Relaxed surfaces of TlBr (Cmcm)

Miller indices refer to the conventional cell with roughly a = 4.4 Å, b = 12.4 Å, c = 5.0 Å. A slab's termination, or an adsorbate's site, needn't be the most stable one. Unless it was free, the lattice is the bulk crystal's, which may come from another functional.

A (010) slab (6 Br and 6 Tl atoms), relaxed in r2SCAN+rVV10:
12
Lattice="4.31 0 0 0 4.9632 0 0 0 30.0917" pbc="T T F"
Tl 0 3.722 7.223
Br 2.155 1.241 7.57
Br 0 3.722 10.297
Tl 2.155 1.241 10.663
Tl 2.155 3.722 13.309
Br 0 1.241 13.671
Br 2.155 3.722 16.42
Tl 0 1.241 16.783
Tl 0 3.722 19.429
Br 2.155 1.241 19.795
Br 0 3.722 22.522
Tl 2.155 1.241 22.869

A (131) slab (12 Br and 12 Tl atoms), relaxed in r2SCAN+rVV10:
24
Lattice="6.5734 0 0 -2.3345 7.8219 0 0 0 29.2782" pbc="T T F"
Tl 1.624 0.838 7.314
Br 4.887 1.015 7.479
Br 1.533 3.251 9.168
Tl 4.835 3.41 9.363
Tl 2.678 6.558 9.7
Br -0.557 6.917 9.902
Br 5.101 1.253 11.667
Tl 1.839 1.51 11.902
Tl 0.019 4.619 12.29
Br 3.331 4.83 12.519
Br 0.062 7.007 14.255
Tl 3.333 7.288 14.438
Tl 3.732 2.565 14.84
Br 0.429 2.846 15.024
Br 3.734 5.022 16.759
Tl 0.472 5.233 16.988
Tl 0.987 0.521 17.376
Br 4.298 0.778 17.611
Br 1.049 2.936 19.376
Tl 4.386 3.295 19.579
Tl 2.23 6.442 19.915
Br -1.042 6.601 20.11
Br 4.513 1.015 21.799
Tl 1.201 1.192 21.964

A (111) slab (10 Br and 10 Tl atoms), relaxed in r2SCAN+rVV10:
20
Lattice="6.5734 0 0 1.413 6.3247 0 0 0 27.871" pbc="T T F"
Tl 6.572 2.716 7.304
Br 3.358 3.04 7.34
Br 6.644 5.736 8.041
Tl 3.392 5.97 8.105
Tl 3.709 1.906 10.318
Br 6.995 2.239 10.403
Br 3.714 4.945 11.116
Tl 7.015 5.286 11.224
Tl 0.927 1.084 13.501
Br 4.213 1.409 13.587
Br 0.948 4.078 14.284
Tl 4.234 4.403 14.37
Tl 4.719 0.201 16.647
Br 1.446 0.542 16.755
Br 4.739 3.249 17.468
Tl 1.452 3.581 17.553
Tl 3.182 5.842 19.766
Br 6.503 6.076 19.83
Br 1.803 2.447 20.531
Tl 5.162 2.771 20.567

A (150) slab (14 Br and 14 Tl atoms), relaxed in r2SCAN+rVV10:
28
Lattice="4.9632 0 0 0 12.3876 0 0 0 30.6213" pbc="T T F"
Br 3.722 10.259 7.334
Tl 1.241 8.338 7.798
Br 3.722 6.505 9.339
Tl 3.722 11.63 9.903
Tl 1.241 4.502 10.007
Br 1.241 9.773 10.663
Br 3.722 2.746 11.44
Tl 3.722 7.947 11.992
Tl 1.241 0.711 12.255
Br 1.241 5.932 12.761
Br 3.722 11.382 13.577
Tl 3.722 4.23 14.147
Tl 1.241 9.301 14.291
Br 1.241 2.179 14.941
Br 3.722 7.601 15.68
Tl 3.722 0.478 16.33
Tl 1.241 5.55 16.475
Br 1.241 10.785 17.044
Br 3.722 3.848 17.861
Tl 3.722 9.069 18.366
Tl 1.241 1.833 18.63
Br 1.241 7.033 19.182
Br 3.722 0.007 19.958
Tl 3.722 5.278 20.614
Tl 1.241 10.538 20.718
Br 1.241 3.275 21.282
Tl 3.722 1.442 22.823
Br 1.241 11.908 23.287

A (010) slab (8 Br and 8 Tl atoms), relaxed in r2SCAN+rVV10 with the first 4 atoms held:
16
Lattice="4.31 0 0 0 4.9632 0 0 0 36.2035" pbc="T T F"
Br 2.155 3.722 16.425
Tl 0 1.241 16.78
Tl 0 3.722 19.424
Br 2.155 1.241 19.778
Tl 0 3.722 7.223
Br 2.155 1.241 7.57
Br 0 3.722 10.297
Tl 2.155 1.241 10.663
Tl 2.155 3.722 13.309
Br 0 1.241 13.671
Br 0 3.722 22.532
Tl 2.155 1.241 22.894
Tl 2.155 3.722 25.541
Br 0 1.241 25.907
Br 2.155 3.722 28.634
Tl 0 1.241 28.981
